Relaxed point defects in Lu4Hf3O12 (P-1)

Each is one defect in a periodic cell, named by the atoms that it adds and removes. Nearby atoms may have rearranged, and its site needn't be the most stable one. Unless it was free, the lattice is the bulk crystal's, which may come from another functional.

Hf in place of one O atom (Hf19Lu24O71, charge +5, atomic moments summing to 0.8 μB), loosely relaxed in r2SCAN:
114
Lattice="-7.2972 6.2581 -0.0024 2.0277 2.4069 -12.1709 -11.4948 -6.2566 -0.0018" pbc="T T T"
O -2.749 4.799 -11.765
O -8.986 4.898 -11.782
O -8.013 -1.278 -11.748
O -11.175 3.38 -11.69
O -4.908 3.371 -11.702
O -10.169 -3.073 -11.562
Lu -13.144 4.237 -11.462
Lu -6.906 4.18 -11.482
Lu -0.684 4.092 -11.411
Hf -11.14 1.282 -10.968
Hf -4.98 1.286 -10.988
O -13.203 1.691 -11.023
O -7.006 1.728 -11.019
O -0.886 1.688 -10.921
Hf -6.186 7.505 -10.648
O -10.808 -0.621 -10.264
O -4.601 -0.592 -10.252
O -5.607 5.637 -10.177
Lu -10.001 4.411 -9.931
Lu -3.76 4.359 -9.916
Lu -8.918 -1.843 -9.849
O -9.799 2.137 -9.66
O -16.072 2.11 -9.629
O -3.577 2.117 -9.649
O -6.657 -2.407 -9.474
O -7.704 3.84 -9.451
O -1.459 3.829 -9.382
Hf -14.066 1.818 -9.073
Hf -7.827 1.817 -9.092
Hf -1.683 1.804 -9
O -14.403 -0.206 -8.657
O -12.123 1.344 -8.715
O 0.358 1.312 -8.705
O -5.873 1.371 -8.709
O -8.099 -0.206 -8.598
O -9.196 6.04 -8.572
Lu -11.901 -0.817 -8.312
Lu -5.67 -0.798 -8.289
Lu -6.697 5.363 -8.28
O -10.025 -1.982 -7.986
O -11.094 4.281 -7.99
O -4.792 4.25 -7.964
Lu -9.665 -3.978 -7.298
Lu -10.748 2.278 -7.29
O -14.732 2.103 -7.176
O -8.487 2.071 -7.154
Lu -4.527 2.25 -7.222
O -2.297 2.035 -7.069
Hf -15.106 -0.729 -6.797
Hf -8.832 -0.718 -6.717
Hf -9.958 5.523 -6.703
O -10.66 0.162 -6.577
O -5.437 6.42 -6.613
O -13.057 -1.376 -6.541
O -6.783 -1.366 -6.506
O -4.464 0.151 -6.503
O -7.844 4.855 -6.521
O -11.316 -3.966 -5.684
O -8.918 -2.509 -5.667
O -9.98 3.753 -5.653
O -12.323 2.247 -5.632
O -3.699 3.808 -5.618
Hf -6.847 -3.109 -5.476
O -6.054 2.264 -5.517
Hf -7.942 3.08 -5.495
Hf -1.658 3.161 -5.441
Lu -7.116 6.45 -5.196
O -14.405 0.348 -5.085
Lu -12.149 0.119 -5.007
O -8.256 0.264 -4.997
Lu -6.03 0.106 -4.873
O -1.999 0.23 -4.922
O -11.97 -1.867 -4.165
O -5.712 -1.887 -4.151
O -6.749 4.488 -4.137
Lu -10.072 -3.039 -3.916
Lu -4.694 3.028 -3.882
Lu -11.155 3.173 -3.879
O -17.082 0.946 -3.697
O -8.695 2.537 -3.648
O -7.623 -3.622 -3.542
O -2.405 2.59 -3.522
O -10.932 1.001 -3.425
O -4.6 0.951 -3.364
Hf -14.975 0.674 -3.303
Hf -8.962 0.521 -3.09
Hf -2.634 0.539 -3.006
O -9.073 -1.471 -2.714
O -15.385 -1.386 -2.697
O -10.16 4.771 -2.657
Hf -5.878 5.478 -2.625
O -6.983 0.343 -2.458
O -13.281 0.298 -2.382
O -0.568 0.146 -2.287
Lu -6.754 -1.969 -2.193
Lu -13.003 -1.944 -2.21
Lu -8.165 3.985 -2.208
O -11.173 -3.198 -1.954
O -12.218 2.992 -1.888
O -5.891 3.269 -1.887
O -9.728 0.745 -1.137
O -3.458 0.686 -1.088
Hf -5.553 1.074 -1.116
Hf -11.798 1.165 -1.102
O -16.756 0.241 -0.967
Hf -11.073 -4.825 -0.874
Lu -3.633 -1.781 -0.568
Lu -9.823 -1.688 -0.645
O -5.603 -0.912 -0.464
O -13.944 -2.603 -0.383
O -7.76 -2.484 -0.36
Lu -15.916 -1.971 -0.427
O -11.857 -0.949 -0.444
O -8.693 3.939 -0.208

Hf in place of one O atom (Hf19Lu24O71, charge -1, atomic moments summing to 0.8 μB), loosely relaxed in r2SCAN:
114
Lattice="-7.2972 6.2581 -0.0024 2.0277 2.4069 -12.1709 -11.4948 -6.2566 -0.0018" pbc="T T T"
O -7.988 -1.407 -11.822
O -9.009 4.885 -11.803
O -2.765 4.87 -11.838
O -10.171 -2.91 -11.743
O -4.909 3.37 -11.695
O -11.191 3.382 -11.648
Lu -0.648 4.21 -11.564
Lu -13.183 4.202 -11.505
Lu -6.909 4.196 -11.547
O -13.332 1.69 -11.09
O -7.005 1.737 -11.052
Hf -5.975 7.533 -11.081
Hf -11.247 1.319 -11.008
Hf -4.953 1.303 -10.961
O -0.728 1.623 -10.993
O -10.807 -0.565 -10.276
O -5.595 5.708 -10.255
O -4.574 -0.553 -10.196
Lu -8.979 -1.87 -9.983
Lu -3.729 4.407 -9.984
Lu -10.015 4.45 -9.976
O -16.055 2.134 -9.803
O -9.794 2.192 -9.693
O -3.522 2.175 -9.65
O -1.377 3.847 -9.52
O -7.656 3.903 -9.473
O -6.634 -2.436 -9.44
Hf -14.136 1.81 -9.198
Hf -7.813 1.881 -9.179
Hf -1.533 1.841 -9.075
O -8 -0.173 -8.867
O -12.14 1.413 -8.855
O -14.303 -0.231 -8.703
O -5.856 1.435 -8.733
O 0.399 1.433 -8.591
O -9.127 6.078 -8.606
Lu -11.947 -0.773 -8.386
Lu -5.724 -0.786 -8.281
Lu -6.673 5.506 -8.283
O -9.912 -1.914 -7.975
O -11.079 4.329 -8.02
O -4.746 4.378 -8.003
Lu -10.754 2.331 -7.391
Lu -4.456 2.344 -7.323
O -14.833 1.845 -7.22
O -8.53 1.946 -7.221
O -2.245 2.184 -7.169
Lu -9.742 -3.875 -7.11
Hf -8.832 -0.355 -6.922
Hf -15.073 -0.562 -6.768
O -10.726 0.251 -6.836
Hf -9.839 5.49 -6.738
O -4.371 0.191 -6.626
O -6.936 -1.381 -6.508
O -13.014 -1.305 -6.531
O -7.806 4.801 -6.548
O -5.462 6.437 -6.492
O -12.144 2.157 -5.659
O -5.963 2.303 -5.682
O -9.932 3.714 -5.698
O -11.392 -4.01 -5.577
O -3.704 3.929 -5.643
Hf -14.121 2.548 -5.427
Hf -7.907 2.941 -5.422
Hf -1.738 3.189 -5.443
O -7.989 0.617 -5.096
Lu -11.831 0.007 -5.012
Lu -5.819 0.146 -5.012
O -2.018 0.232 -5.007
O -14.429 0.473 -4.983
Lu -7.065 6.329 -4.914
Hf -8.096 -1.584 -4.546
O -5.785 -1.921 -4.185
O -6.781 4.312 -4.19
O -12.144 -1.89 -4.104
Lu -11.135 3.215 -3.88
Lu -4.835 3.204 -3.888
Lu -10.334 -3.12 -3.82
O -2.474 2.588 -3.573
O -7.61 -3.636 -3.457
O -8.727 2.601 -3.547
O -17.213 0.983 -3.407
O -4.664 1.022 -3.427
O -11.021 1.078 -3.297
Hf -9.012 0.544 -3.095
Hf -2.676 0.564 -3.074
Hf -15.2 0.609 -3.019
O -15.382 -1.442 -2.714
O -10.149 4.803 -2.717
O -9.094 -1.591 -2.594
O -0.741 0.238 -2.491
O -7.022 0.182 -2.392
O -13.346 0.282 -2.265
Lu -7.839 4.227 -2.255
Lu -13.114 -1.95 -2.16
Lu -6.684 -2.038 -2.049
O -11.309 -3.304 -1.853
O -12.169 3.015 -1.877
O -5.962 2.957 -1.945
Hf -10.798 -5.156 -1.165
Hf -5.584 1.094 -1.173
O -16.038 0.735 -1.129
O -9.777 0.669 -1.113
O -3.496 0.693 -1.144
Hf -11.802 1.118 -1.142
Lu -16.163 -1.819 -0.674
Lu -9.879 -1.812 -0.611
Lu -3.581 -1.793 -0.64
O -6.649 5.286 -0.51
O -11.873 -0.961 -0.42
O -5.562 -0.961 -0.366
O -8.783 3.762 -0.393
O -14.063 -2.464 -0.334
O -7.75 -2.471 -0.264

Hf in place of one O atom (Hf19Lu24O71, charge -3, atomic moments summing to 0.9 μB), loosely relaxed in r2SCAN:
114
Lattice="-7.2972 6.2581 -0.0024 2.0277 2.4069 -12.1709 -11.4948 -6.2566 -0.0018" pbc="T T T"
O -10.18 -2.914 -11.76
O -8.004 -1.419 -11.84
O -9.027 4.889 -11.777
O -2.77 4.86 -11.839
O -4.927 3.375 -11.661
O -11.199 3.383 -11.649
Lu -0.669 4.174 -11.608
Lu -13.193 4.191 -11.505
Lu -6.92 4.202 -11.538
O -13.331 1.683 -11.085
O -7.039 1.748 -11.082
Hf -5.988 7.526 -11.058
Hf -11.25 1.318 -11.011
Hf -4.97 1.326 -10.951
O -0.728 1.644 -11.001
O -10.792 -0.559 -10.286
O -4.554 -0.544 -10.198
O -5.612 5.712 -10.225
Lu -8.99 -1.869 -10.003
Lu -3.736 4.413 -9.984
Lu -10.001 4.492 -9.906
O -16.037 2.137 -9.813
O -9.804 2.203 -9.684
O -3.52 2.189 -9.664
O -1.367 3.859 -9.561
O -7.666 3.902 -9.46
O -6.614 -2.444 -9.449
Hf -14.126 1.808 -9.187
Hf -7.82 1.876 -9.202
Hf -1.542 1.826 -9.066
O -7.98 -0.18 -8.904
O -12.137 1.389 -8.859
O -5.854 1.477 -8.803
O -14.299 -0.235 -8.707
O 0.417 1.454 -8.619
O -9.117 6.11 -8.583
Lu -11.953 -0.798 -8.385
Lu -5.7 -0.769 -8.311
Lu -6.742 5.523 -8.248
O -9.886 -1.912 -7.989
O -11.086 4.303 -7.961
O -4.768 4.408 -8.007
Lu -10.733 2.301 -7.401
Lu -4.444 2.381 -7.363
O -14.816 1.838 -7.223
O -8.475 1.878 -7.238
O -2.235 2.35 -7.238
Lu -9.717 -3.865 -7.12
Hf -8.793 -0.347 -6.929
Hf -15.066 -0.584 -6.765
O -10.704 0.236 -6.843
O -4.352 0.275 -6.823
O -13.016 -1.283 -6.515
O -6.896 -1.344 -6.521
O -7.837 4.776 -6.49
Hf -9.94 5.401 -6.474
O -5.465 6.446 -6.501
O -12.18 2.159 -5.701
O -5.886 2.258 -5.68
O -9.843 3.497 -5.679
O -11.321 -3.948 -5.6
O -3.697 3.935 -5.636
Hf -14.153 2.519 -5.397
Hf -7.836 2.865 -5.388
Hf -1.73 3.118 -5.422
O -1.843 0.548 -5.158
Lu -5.609 0.047 -5.077
O -7.925 0.614 -5.082
Lu -11.784 0.007 -5.004
O -14.497 0.473 -4.962
Lu -7.023 6.333 -4.905
Hf -8.09 -1.54 -4.531
O -6.739 4.308 -4.185
O -5.917 -1.96 -4.143
O -12.163 -1.898 -4.101
Lu -4.826 3.199 -3.873
Lu -11.208 3.39 -3.949
Lu -10.324 -3.102 -3.819
O -2.548 2.557 -3.581
O -8.586 2.56 -3.498
O -7.677 -3.639 -3.436
O -17.22 0.994 -3.378
Hf -2.79 0.421 -3.263
O -4.777 1.048 -3.334
O -11.012 1.139 -3.311
Hf -9.017 0.561 -3.098
Hf -15.211 0.608 -2.994
O -15.385 -1.438 -2.698
O -9.113 -1.593 -2.575
O -0.762 0.202 -2.575
O -10.06 4.709 -2.627
O -7.08 0.171 -2.283
O -13.345 0.285 -2.269
Lu -13.14 -1.971 -2.175
Lu -7.833 4.227 -2.245
Lu -6.727 -2.024 -2.016
O -11.337 -3.311 -1.86
O -12.2 3.04 -1.87
O -5.95 2.983 -1.912
Hf -10.84 -5.179 -1.213
O -3.517 0.632 -1.183
Hf -5.574 1.094 -1.198
Hf -11.806 1.153 -1.156
O -16.061 0.713 -1.115
O -9.796 0.693 -1.115
Lu -16.173 -1.823 -0.668
Lu -9.907 -1.827 -0.608
Lu -3.579 -1.788 -0.619
O -6.657 5.291 -0.5
O -11.888 -0.959 -0.426
O -8.768 3.758 -0.356
O -14.071 -2.471 -0.336
O -5.575 -0.968 -0.34
O -7.777 -2.477 -0.236

Hf in place of one Lu atom (Hf19Lu23O72, charge +1), loosely relaxed in r2SCAN:
114
Lattice="-7.2972 6.2581 -0.0024 2.0277 2.4069 -12.1709 -11.4948 -6.2566 -0.0018" pbc="T T T"
O -7.986 -1.38 -11.803
O -9.013 4.882 -11.809
O -2.751 4.878 -11.803
O -10.136 -2.894 -11.746
O -11.178 3.362 -11.717
O -4.91 3.369 -11.705
Lu -13.17 4.221 -11.529
Lu -6.911 4.204 -11.526
Lu -0.637 4.213 -11.526
Hf -5.944 7.539 -11.118
Hf -11.215 1.289 -11.037
Hf -4.957 1.286 -11.017
O -0.695 1.634 -10.971
O -13.292 1.666 -11.026
O -7.016 1.688 -11.021
O -10.827 -0.569 -10.232
O -4.564 -0.571 -10.244
O -5.613 5.721 -10.243
Lu -8.979 -1.868 -9.965
Lu -9.996 4.411 -9.96
Lu -3.747 4.411 -9.953
O -16.113 2.123 -9.686
O -9.818 2.143 -9.681
O -3.55 2.154 -9.666
O -6.667 -2.402 -9.47
O -7.675 3.861 -9.461
O -1.426 3.865 -9.479
Hf -14.123 1.836 -9.123
Hf -7.846 1.834 -9.097
Hf -1.581 1.851 -9.083
O -12.179 1.39 -8.678
O -5.895 1.353 -8.695
O -14.375 -0.198 -8.613
O -8.178 -0.208 -8.609
O -9.129 6.07 -8.634
O 0.364 1.47 -8.477
Lu -11.951 -0.789 -8.311
Lu -5.655 -0.813 -8.296
Lu -6.71 5.497 -8.314
O -10.048 -2.098 -7.983
O -11.052 4.297 -8.004
O -4.823 4.313 -7.977
Lu -10.742 2.283 -7.286
Lu -4.512 2.282 -7.273
Hf -9.753 -3.971 -7.225
O -14.931 2.109 -7.199
O -8.496 2.118 -7.162
O -2.273 2.087 -7.155
Hf -15.109 -0.703 -6.735
Hf -8.853 -0.743 -6.728
Hf -2.584 -0.685 -6.736
O -10.682 0.134 -6.583
O -5.434 6.525 -6.568
O -13.066 -1.374 -6.518
O -6.806 -1.417 -6.525
O -4.43 0.16 -6.543
O -7.809 4.928 -6.517
O -11.248 -3.985 -5.713
O -8.973 -2.563 -5.697
O -12.35 2.23 -5.667
O -9.962 3.802 -5.663
O -3.697 3.787 -5.651
O -6.077 2.236 -5.62
Hf -7.895 3.149 -5.462
Hf -14.172 3.077 -5.44
Hf -1.658 3.104 -5.449
O -8.265 0.227 -5.007
O -1.97 0.349 -5.013
O -14.506 0.362 -5.034
Lu -12.257 0.12 -4.912
Lu -6.012 0.112 -4.904
Lu -7.043 6.402 -4.896
O -11.954 -1.898 -4.192
O -5.704 -1.902 -4.186
O -6.699 4.402 -4.193
Lu -11.099 3.208 -3.885
Lu -4.83 3.186 -3.869
Lu -10.054 -3.04 -3.847
O -7.611 -3.644 -3.55
O -8.607 2.593 -3.588
O -2.374 2.604 -3.554
O -17.142 1.049 -3.477
O -10.869 1.04 -3.496
O -4.615 1.012 -3.465
Hf -15.177 0.575 -3.075
Hf -8.916 0.571 -3.077
Hf -2.654 0.566 -3.069
O -9.078 -1.455 -2.698
O -15.334 -1.449 -2.719
O -10.103 4.797 -2.717
O -13.207 0.265 -2.503
O -6.951 0.259 -2.479
O -0.681 0.262 -2.5
Lu -7.782 4.248 -2.253
Lu -13.017 -1.997 -2.225
Lu -6.751 -1.998 -2.211
O -11.163 -3.274 -1.925
O -12.185 2.983 -1.927
O -5.923 2.97 -1.929
Hf -10.759 -5.124 -1.17
O -15.996 0.74 -1.158
O -9.749 0.725 -1.155
O -3.47 0.705 -1.133
Hf -11.803 1.127 -1.148
Hf -5.537 1.114 -1.141
Lu -16.102 -1.814 -0.665
Lu -9.85 -1.793 -0.64
Lu -3.579 -1.8 -0.644
O -11.851 -0.954 -0.456
O -6.599 5.301 -0.499
O -13.998 -2.476 -0.371
O -7.741 -2.465 -0.362
O -5.575 -0.956 -0.442
O -8.759 3.772 -0.403
